Relaxed surfaces of SrNi2Cu2F12 (Pn-3)

Miller indices refer to the conventional cell with roughly a = 7.7 Å. A slab's termination, or an adsorbate's site, needn't be the most stable one. Unless it was free, the lattice is the bulk crystal's, which may come from another functional.

A (100) slab (8 Cu, 48 F, 8 Ni and 4 Sr atoms, net moment 1.8 μB), relaxed in r2SCAN+U with the first 27 atoms held:
68
Lattice="7.5939 0 0 0 7.5939 0 0 0 29.0603" pbc="T T F"
F 1.932 0.337 11.661
F 1.865 3.46 11.661
Ni 0 0 11.834
Cu 3.797 0 11.834
Cu 0 3.797 11.834
Ni 3.797 3.797 11.834
F 5.729 4.134 12.007
F 5.662 7.257 12.007
F 3.97 1.865 12.171
F 7.421 1.932 12.171
Sr 1.898 1.898 13.733
F 0.337 3.97 13.699
F 3.46 7.421 13.699
F 3.46 3.97 13.766
F 0.337 7.421 13.766
F 3.97 1.932 15.294
F 7.421 1.865 15.294
F 5.662 4.134 15.458
F 5.729 7.257 15.458
Cu 0 0 15.631
Ni 3.797 0 15.631
Ni 0 3.797 15.631
Cu 3.797 3.797 15.631
F 1.865 0.337 15.804
F 1.932 3.46 15.804
F 0.173 5.729 15.968
F 3.624 5.662 15.968
F 3.938 1.944 7.542
F 7.452 1.853 7.542
F 1.857 0.127 7.791
F 1.94 3.67 7.791
F 5.675 4.008 7.804
F 5.716 7.383 7.804
Cu 0.011 0.053 8.007
Ni 3.767 0.081 8.036
Ni 0.03 3.716 8.036
Cu 3.786 3.744 8.007
F 0.066 5.718 8.154
F 3.731 5.673 8.154
F 7.29 0.143 9.928
F 4.101 3.654 9.928
Sr 5.695 5.695 9.878
F 4.103 0.17 9.953
F 7.288 3.627 9.953
F 0.167 5.661 11.481
F 3.63 5.73 11.481
F 4.148 0.136 17.544
F 7.276 0.144 17.511
F 4.115 3.653 17.511
F 7.242 3.661 17.544
Sr 5.695 5.695 17.549
F 0.177 5.67 19.126
F 3.62 5.72 19.126
F 1.928 0.35 19.164
F 1.869 3.447 19.164
Cu 3.786 0.007 19.424
Cu 0.011 3.79 19.424
Ni 3.782 3.798 19.449
Ni 0.015 7.593 19.449
F 3.973 1.874 19.626
F 7.418 1.923 19.626
F 5.721 4.121 19.586
F 5.67 7.27 19.586
F 0.357 3.813 21.233
F 3.44 7.578 21.233
F 0.336 0 21.261
Sr 1.898 1.898 21.285
F 3.461 3.796 21.261

A (310) slab (20 Cu, 120 F, 20 Ni and 10 Sr atoms, net moment 8 μB), relaxed in r2SCAN+U:
170
Lattice="7.5939 0 0 0 24.0141 0 0 0 27.4071" pbc="T T F"
F 7.384 5.495 7.407
F 1.291 20.787 7.569
F 7.302 18.31 7.898
F 5.58 8.408 8.126
F 4.069 18.2 8.091
F 0.041 0.268 8.513
F 3.821 0.31 8.499
F 3.891 12.165 8.528
F 0.097 12.288 8.467
F 5.59 16.216 8.504
Cu 7.549 19.992 8.509
F 3.497 6.504 8.633
F 1.929 4.342 8.654
Sr 5.866 10.727 8.662
Cu 3.829 16.632 8.75
Ni 7.489 16.65 8.809
F 1.971 16.893 8.848
Sr 2.001 22.769 8.816
Ni 0.114 4.696 8.9
Cu 3.752 4.724 9.003
F 3.46 14.905 9.22
F 4.178 2.941 9.293
F 7.232 2.941 9.275
F 5.657 5.085 9.256
F 0.358 14.867 9.305
F 0.173 9.398 9.498
F 3.552 9.416 9.539
F 3.955 21.431 9.509
F 7.317 21.507 9.468
Ni 4.607 7.757 9.564
F 1.897 1.38 9.842
F 5.761 13.313 9.81
Cu 0.042 1.16 10.112
Ni 3.795 1.17 10.125
Cu 0.026 13.143 10.098
Ni 3.869 13.137 10.102
F 5.741 1.118 10.432
F 1.924 13.093 10.426
F 0.225 5.201 10.692
F 7.454 17.196 10.678
F 3.907 17.056 10.78
F 3.584 4.968 10.934
F 5.607 9.202 10.938
F 7.185 11.496 10.936
F 1.899 21.368 11.032
F 3.399 23.489 10.99
F 0.406 23.569 10.994
F 4.199 11.486 11.083
Sr 1.923 15.613 11.242
Sr 5.69 3.539 11.346
Ni 7.575 9.642 11.301
Cu 3.778 21.659 11.325
Cu 3.767 9.707 11.37
Ni 7.59 21.709 11.401
F 3.583 7.695 11.473
F 7.251 19.765 11.645
F 1.919 9.91 11.683
F 3.953 14.147 11.748
F 4.13 19.822 11.71
F 5.649 21.955 11.663
F 0.137 2.147 11.757
F 3.689 2.108 11.818
F 0.315 7.751 11.766
F 7.504 14.104 11.752
F 5.732 6.062 12.066
F 1.848 18.089 12.054
Ni 3.782 18.025 12.45
Cu 7.585 18.041 12.411
Ni 3.807 5.972 12.546
Cu 7.589 6.024 12.499
F 5.73 17.975 12.79
F 1.864 6.005 12.882
F 7.297 4.292 13.187
F 3.995 9.744 13.246
F 7.357 9.901 13.218
F 0.321 16.313 13.151
F 3.594 21.878 13.232
F 3.464 16.238 13.253
F 0.177 21.88 13.34
F 4.17 4.227 13.364
F 1.957 14.153 13.439
F 5.68 2.129 13.493
Ni 0.025 2.386 13.725
Cu 3.815 2.381 13.747
Sr 1.838 8.405 13.704
Ni 0.025 14.424 13.682
Cu 3.815 14.429 13.66
Sr 5.638 20.412 13.704
F 5.68 14.681 13.914
F 1.957 2.657 13.968
F 4.17 12.583 14.043
F 0.177 18.944 14.067
F 3.464 0.572 14.154
F 7.357 6.909 14.19
F 3.995 7.066 14.161
F 7.297 12.518 14.22
F 3.594 18.946 14.175
F 0.321 0.496 14.256
F 1.864 10.805 14.525
F 5.73 22.849 14.617
Ni 3.807 10.838 14.861
Cu 7.589 10.786 14.908
Ni 3.782 22.799 14.957
Cu 7.585 22.782 14.996
F 5.732 10.748 15.341
F 1.848 22.735 15.353
F 0.315 9.059 15.641
F 0.137 14.663 15.65
F 3.689 14.701 15.589
F 3.953 2.663 15.659
F 7.504 2.706 15.656
F 1.919 6.9 15.724
F 5.649 18.869 15.744
F 4.13 21.002 15.697
F 7.251 21.059 15.762
F 3.583 9.115 15.934
Cu 3.767 7.103 16.037
Ni 7.59 19.115 16.006
Ni 7.575 7.168 16.106
Sr 5.69 13.271 16.062
Cu 3.778 19.165 16.082
Sr 1.923 1.197 16.165
F 4.199 5.324 16.324
F 0.406 17.255 16.413
F 3.399 17.335 16.417
F 1.899 19.456 16.375
F 7.185 5.314 16.471
F 5.607 7.608 16.469
F 3.584 11.842 16.473
F 3.907 23.768 16.627
F 0.225 11.609 16.715
F 7.454 23.628 16.729
F 1.924 3.716 16.982
F 5.741 15.691 16.975
Cu 0.026 3.667 17.309
Ni 3.869 3.673 17.305
Ni 3.795 15.64 17.282
Cu 0.042 15.65 17.295
F 5.761 3.497 17.597
F 1.897 15.43 17.565
Ni 4.607 9.053 17.843
F 0.173 7.412 17.909
F 3.552 7.394 17.869
F 7.317 19.317 17.939
F 3.955 19.393 17.898
F 0.358 1.943 18.102
F 4.178 13.868 18.114
F 7.232 13.869 18.132
F 3.46 1.905 18.187
F 5.657 11.725 18.151
Cu 3.752 12.086 18.404
Ni 0.114 12.113 18.507
Ni 7.489 0.159 18.598
Sr 2.001 18.055 18.591
F 1.971 23.931 18.559
Cu 3.829 0.178 18.657
Sr 5.866 6.083 18.745
F 3.497 10.306 18.774
F 1.929 12.468 18.753
F 5.59 0.594 18.903
F 0.097 4.522 18.94
F 3.891 4.645 18.879
F 0.041 16.542 18.894
F 3.821 16.5 18.908
Cu 7.549 20.832 18.899
F 5.58 8.402 19.281
F 4.069 22.624 19.316
F 7.302 22.514 19.509
F 1.291 20.037 19.838
F 7.384 11.315 20

A (100) slab (8 Cu, 48 F, 8 Ni and 4 Sr atoms), relaxed in r2SCAN+U with the first 29 atoms held:
68
Lattice="7.5939 0 0 0 7.5939 0 0 0 30.5879" pbc="T T F"
F 3.97 1.932 13.092
F 7.421 1.865 13.092
F 5.662 4.134 13.256
F 5.729 7.257 13.256
Cu 0 0 13.429
Ni 3.797 0 13.429
Ni 0 3.797 13.429
Cu 3.797 3.797 13.429
F 1.865 0.337 13.602
F 1.932 3.46 13.602
F 0.173 5.729 13.766
F 3.624 5.662 13.766
F 7.257 0.173 15.294
F 4.134 3.624 15.294
Sr 5.695 5.695 15.328
F 4.134 0.173 15.361
F 7.257 3.624 15.361
F 0.173 5.662 16.889
F 3.624 5.729 16.889
F 1.932 0.337 17.053
F 1.865 3.46 17.053
Ni 0 0 17.226
Cu 3.797 0 17.226
Cu 0 3.797 17.226
Ni 3.797 3.797 17.226
F 5.729 4.134 17.399
F 5.662 7.257 17.399
F 3.97 1.865 17.563
F 7.421 1.932 17.563
F 4.046 3.753 7.737
F 4.107 7.546 7.729
F 7.183 3.695 7.781
Sr 5.511 5.508 7.757
F 0.109 5.727 9.169
F 1.885 0.316 9.42
F 1.821 3.468 9.442
F 3.586 5.714 9.403
Ni 3.757 3.779 9.613
Cu 7.555 3.81 9.594
Cu 3.781 7.584 9.567
F 5.686 7.272 9.668
Ni 7.589 7.576 9.734
F 3.943 1.853 9.877
F 7.4 1.911 9.926
F 5.7 4.15 9.853
Sr 1.911 1.915 11.522
F 0.323 3.965 11.476
F 3.476 7.476 11.47
F 3.458 3.933 11.553
F 0.366 7.379 11.594
F 0.325 3.983 19.077
F 3.511 3.962 19.135
F 3.466 7.413 19.078
Sr 1.865 1.86 19.186
F 0.317 7.467 19.172
F 7.496 1.932 20.782
F 5.719 7.376 20.845
F 3.908 1.947 20.851
Cu 3.809 3.861 20.996
Ni 7.569 3.885 20.991
Ni 3.835 7.528 20.987
Cu 7.567 7.585 21.126
F 1.919 0.274 21.213
F 1.938 3.573 21.209
F 5.647 3.978 21.154
F 0.202 5.729 21.368
F 3.632 5.653 21.446
F 7.36 0.278 22.889

A (301) slab (20 Cu, 120 F, 20 Ni and 10 Sr atoms, net moment 6 μB), relaxed in r2SCAN+U with the first 68 atoms held:
170
Lattice="7.5939 0 0 0 24.0141 0 0 0 27.4284" pbc="T T F"
F 1.932 5.177 11.536
F 5.662 17.184 11.536
Ni 0 4.803 11.593
Cu 3.797 4.803 11.593
Sr 5.695 10.806 11.593
Ni 0 16.81 11.593
Cu 3.797 16.81 11.593
Sr 1.898 22.813 11.593
F 5.662 4.428 11.65
F 1.932 16.435 11.65
F 0.337 0.775 12.216
F 7.257 12.782 12.216
F 3.46 0.754 12.28
F 4.134 12.761 12.28
F 3.97 6.465 12.503
F 7.421 6.529 12.524
F 1.865 8.14 12.523
F 0.173 18.536 12.524
F 3.624 18.472 12.503
F 5.729 20.147 12.523
Cu 0 8.405 12.794
Ni 3.797 8.405 12.794
Cu 0 20.412 12.794
Ni 3.797 20.412 12.794
F 5.729 8.67 13.064
F 0.173 10.281 13.064
F 3.624 10.345 13.085
F 1.865 20.677 13.064
F 7.421 22.288 13.064
F 3.97 22.352 13.085
F 3.46 4.049 13.308
F 4.134 16.056 13.308
F 0.337 4.028 13.372
F 7.257 16.035 13.372
F 5.662 0.375 13.937
F 1.932 12.382 13.937
Ni 0 0 13.995
Cu 3.797 0 13.995
Sr 1.898 6.004 13.995
Ni 0 12.007 13.995
Cu 3.797 12.007 13.995
Sr 5.695 18.011 13.995
F 5.662 11.633 14.052
F 1.932 23.64 14.052
F 0.337 7.979 14.618
F 7.257 19.986 14.618
F 3.46 7.958 14.682
F 4.134 19.965 14.682
F 0.173 1.726 14.926
F 3.624 1.662 14.904
F 5.729 3.337 14.925
F 3.97 13.669 14.904
F 7.421 13.733 14.926
F 1.865 15.344 14.925
Cu 0 3.602 15.195
Ni 3.797 3.602 15.195
Cu 0 15.609 15.195
Ni 3.797 15.609 15.195
F 1.865 3.867 15.466
F 3.97 5.542 15.486
F 7.421 5.478 15.465
F 5.729 15.874 15.466
F 0.173 17.485 15.465
F 3.624 17.549 15.486
F 3.46 11.253 15.709
F 4.134 23.261 15.709
F 0.337 11.232 15.773
F 7.257 23.239 15.773
F 3.855 4.502 7.548
F 7.493 8.355 7.799
F 5.821 6.148 7.878
F 7.552 20.506 7.87
F 3.73 20.67 7.855
Ni 3.819 6.256 8.106
F 1.859 6.392 8.138
F 3.994 8.144 8.131
Cu 0.003 6.632 8.429
F 0.353 13.716 8.646
F 3.443 13.789 8.625
F 5.641 22.214 8.627
F 4.124 1.608 8.697
F 7.223 1.765 8.671
F 1.837 18.942 8.671
Cu 7.58 19.005 8.902
Cu 3.823 22.164 8.881
Sr 5.571 3.557 8.994
F 1.952 9.52 9.043
F 5.671 10.006 9.116
F 5.719 19.061 9.123
Ni 7.496 21.929 9.116
F 1.927 22.23 9.083
Cu 3.79 9.626 9.219
Ni 0.042 9.692 9.162
Sr 1.913 15.479 9.209
Ni 3.727 19.301 9.22
F 7.383 5.302 9.693
F 0.176 17.361 9.708
F 3.545 17.473 9.845
F 4.144 5.647 9.933
F 0.186 11.347 10.127
F 3.645 11.289 10.075
F 5.732 12.941 10.128
F 1.875 0.97 10.164
F 3.979 23.371 10.246
F 7.384 23.448 10.214
Cu 7.579 1.304 10.426
Cu 0.006 13.228 10.401
Ni 3.801 13.23 10.394
Ni 3.798 1.274 10.463
F 3.588 3.186 10.66
F 3.979 15.147 10.736
F 7.418 15.078 10.724
F 5.711 1.583 10.781
F 0.26 3.1 10.764
F 1.869 13.48 10.751
F 3.515 20.578 10.757
F 0.241 20.846 10.826
F 4.113 8.824 10.927
F 7.298 8.785 10.902
F 5.666 7.639 16.269
F 1.923 19.639 16.263
Sr 5.674 1.174 16.356
F 1.919 6.829 16.43
Cu 3.807 7.201 16.393
Ni 7.584 7.217 16.39
Sr 1.865 13.185 16.389
F 5.684 18.832 16.43
Ni 0.015 19.219 16.381
Cu 3.79 19.21 16.402
F 4.218 3.158 17.017
F 0.307 15.18 17.048
F 7.305 3.17 17.12
F 3.481 15.179 17.067
F 0.209 8.949 17.24
F 3.564 8.927 17.205
F 5.74 10.5 17.197
F 3.991 20.896 17.219
F 7.375 20.944 17.206
F 1.853 22.539 17.233
Ni 3.809 10.743 17.52
Cu 7.579 10.782 17.599
Ni 3.777 22.775 17.575
Cu 7.585 22.754 17.593
F 1.862 11.07 17.841
F 5.708 23.09 17.848
F 3.586 0.75 17.862
F 4 12.553 17.89
F 7.426 12.714 17.949
F 0.182 0.679 18.009
F 4.136 6.616 18.102
F 7.242 6.6 18.111
F 0.354 18.621 18.094
F 3.447 18.576 18.099
Cu 3.831 14.318 18.696
F 5.653 1.921 18.813
Cu 3.827 2.309 18.799
Ni 0.128 2.371 18.755
F 1.99 2.596 18.758
Sr 5.726 8.368 18.758
Ni 7.549 14.443 18.814
Sr 1.909 20.389 18.768
F 2.011 14.03 18.865
F 5.594 14.603 18.978
F 4.137 10.269 19.233
F 7.211 10.273 19.331
F 0.334 22.234 19.321
F 3.416 22.258 19.315
F 4.028 3.603 19.911
F 0.254 15.622 20.108
F 7.432 2.932 20.355

A (110) slab (8 Cu, 48 F, 8 Ni and 4 Sr atoms, net moment 2.6 μB), relaxed in r2SCAN+U with the first 26 atoms held:
68
Lattice="7.5939 0 0 0 10.7394 0 0 0 26.1394" pbc="T T F"
F 1.932 5.009 11.709
F 5.662 10.379 11.709
Ni 0 0 11.826
Cu 3.797 0 11.826
Ni 0 5.37 11.826
Cu 3.797 5.37 11.826
F 1.932 0.361 11.942
F 5.662 5.73 11.942
F 4.134 3.929 13.022
F 3.46 9.299 13.022
F 7.257 3.881 13.07
F 0.337 9.251 13.07
F 3.97 1.08 13.383
F 7.421 1.128 13.43
F 3.624 6.45 13.383
F 0.173 6.498 13.43
F 1.865 2.569 14.15
F 5.729 7.938 14.15
Sr 1.898 0 14.51
Cu 0 2.685 14.51
Ni 3.797 2.685 14.51
Sr 5.695 5.37 14.51
Cu 0 8.055 14.51
Ni 3.797 8.055 14.51
F 5.729 2.801 14.871
F 1.865 8.171 14.871
F 7.187 9.248 7.723
F 0.085 1.373 8.009
F 3.894 1.225 8.053
F 3.783 6.608 8.1
F 7.516 6.562 8.084
Sr 5.817 0.078 8.946
F 1.916 3.102 8.95
F 1.848 8.125 8.878
F 5.76 2.735 8.973
Sr 1.875 5.605 9.099
Cu 7.534 8.095 9.119
Cu 0.038 2.703 9.218
Ni 3.841 2.667 9.223
Ni 3.741 8.058 9.267
F 5.641 8.24 9.438
F 3.908 4.348 10.197
F 7.527 4.309 10.155
F 0.118 9.661 10.23
F 3.657 9.751 10.181
F 0.311 6.904 10.624
F 4.105 1.504 10.74
F 7.329 1.507 10.651
F 3.413 6.876 10.762
F 0.165 4.252 15.587
F 3.683 4.285 15.559
F 7.382 9.598 15.618
F 3.91 9.619 15.683
F 3.465 1.401 16.011
F 0.33 1.547 15.982
F 4.171 6.869 16.044
F 7.315 6.863 15.993
Ni 7.473 0.077 17.097
F 5.656 5.232 17.191
Ni 0.152 5.359 17.189
Cu 3.805 5.501 17.225
F 2.032 5.95 17.244
F 1.785 10.495 17.178
Cu 3.77 10.724 17.248
F 5.645 0.355 17.396
F 0.275 4.181 18.516
F 3.598 4.382 18.508
F 3.814 9.871 18.777

A (100) slab (16 Cu, 96 F, 16 Ni and 8 Sr atoms), relaxed in r2SCAN+U:
136
Lattice="7.5939 0 0 0 15.1879 0 0 0 30.6553" pbc="T T F"
F 3.816 7.895 7.775
F 7.566 7.909 7.781
Sr 5.695 9.492 7.762
F 3.825 11.076 7.781
F 7.575 11.09 7.775
F 5.746 3.973 9.213
F 5.645 15.012 9.213
F 3.981 1.862 9.376
F 7.41 1.935 9.376
F 3.521 5.666 9.434
F 5.683 7.425 9.43
F 5.708 11.56 9.43
F 0.276 13.319 9.434
F 0.266 5.617 9.463
F 3.531 13.367 9.463
Cu 3.846 0.03 9.647
Ni 7.52 0.038 9.644
Ni 3.87 3.759 9.644
Cu 7.545 3.767 9.647
Cu 3.806 7.584 9.589
Ni 7.582 7.602 9.6
Ni 3.809 11.383 9.6
Cu 7.585 11.401 9.589
F 1.928 0.155 9.794
F 1.869 3.642 9.794
F 4.109 9.447 9.845
F 7.282 9.538 9.845
F 1.912 7.696 9.861
F 1.885 11.289 9.861
F 7.449 4.027 11.539
Sr 1.912 5.671 11.473
F 3.906 7.223 11.478
F 7.469 7.254 11.504
F 3.922 11.731 11.504
F 7.484 11.762 11.478
Sr 1.885 13.314 11.473
F 3.942 14.958 11.539
F 3.961 4.043 11.572
F 7.43 14.942 11.572
F 1.866 0.188 13.119
F 1.931 3.609 13.119
F 1.863 7.753 13.078
F 1.934 11.232 13.078
F 4.116 9.526 13.236
F 7.275 9.459 13.236
F 4.136 1.924 13.309
F 7.255 1.873 13.309
Cu 0.005 7.592 13.389
Ni 3.791 7.585 13.395
Ni 0.005 11.4 13.395
Cu 3.792 11.393 13.389
Cu 0.001 0.008 13.455
Ni 3.791 0.001 13.462
Ni 0.006 3.796 13.462
Cu 3.796 3.789 13.455
F 3.462 5.648 13.579
F 0.335 5.721 13.554
F 0.335 13.337 13.579
F 3.462 13.264 13.554
F 5.731 7.425 13.71
F 5.66 11.56 13.71
F 5.666 3.969 13.777
F 5.725 15.016 13.777
F 0.161 0.316 15.321
F 3.636 3.481 15.321
F 0.163 7.905 15.274
F 3.636 7.91 15.334
Sr 5.695 9.492 15.277
F 0.161 11.075 15.334
F 3.634 11.08 15.274
F 3.634 0.311 15.382
Sr 5.695 1.898 15.379
F 0.163 3.486 15.382
F 5.731 3.966 16.945
F 5.666 7.422 16.878
F 5.725 11.563 16.878
F 5.66 15.019 16.945
F 0.335 5.67 17.101
F 3.462 5.743 17.076
F 0.335 13.242 17.076
F 3.462 13.315 17.101
Ni 0.006 7.595 17.193
Cu 3.796 7.602 17.2
Cu 0.001 11.383 17.2
Ni 3.791 11.39 17.193
Cu 0.005 3.799 17.266
Ni 3.791 3.806 17.261
F 4.136 9.467 17.347
F 7.255 9.518 17.347
Ni 0.005 15.179 17.261
Cu 3.792 15.186 17.266
F 4.116 1.865 17.419
F 7.275 1.932 17.419
F 1.931 7.782 17.537
F 1.866 11.203 17.537
F 1.934 0.159 17.578
F 1.863 3.638 17.578
F 3.961 7.348 19.083
F 7.449 7.364 19.116
F 3.942 11.621 19.116
F 7.43 11.636 19.083
F 7.469 4.137 19.151
F 3.906 4.168 19.177
Sr 1.912 5.72 19.183
Sr 1.885 13.265 19.183
F 3.922 14.848 19.151
F 7.484 14.817 19.177
F 1.885 0.102 20.795
F 4.109 1.944 20.81
F 7.282 1.853 20.81
F 1.912 3.695 20.795
F 1.869 7.749 20.861
F 1.928 11.236 20.861
Ni 3.87 7.632 21.012
Cu 7.545 7.624 21.009
Cu 3.846 11.361 21.009
Ni 7.52 11.352 21.012
Ni 3.809 0.008 21.055
Cu 3.806 3.807 21.067
Ni 7.582 3.789 21.055
Cu 7.585 15.178 21.067
F 5.683 3.966 21.226
F 3.521 5.725 21.222
F 0.266 5.774 21.192
F 3.531 13.211 21.192
F 0.276 13.26 21.222
F 5.708 15.019 21.226
F 3.981 9.529 21.279
F 7.41 9.455 21.279
F 5.746 7.418 21.442
F 5.645 11.567 21.442
F 3.825 0.315 22.874
F 7.575 0.301 22.88
Sr 5.695 1.898 22.893
F 3.816 3.496 22.88
F 7.566 3.482 22.874
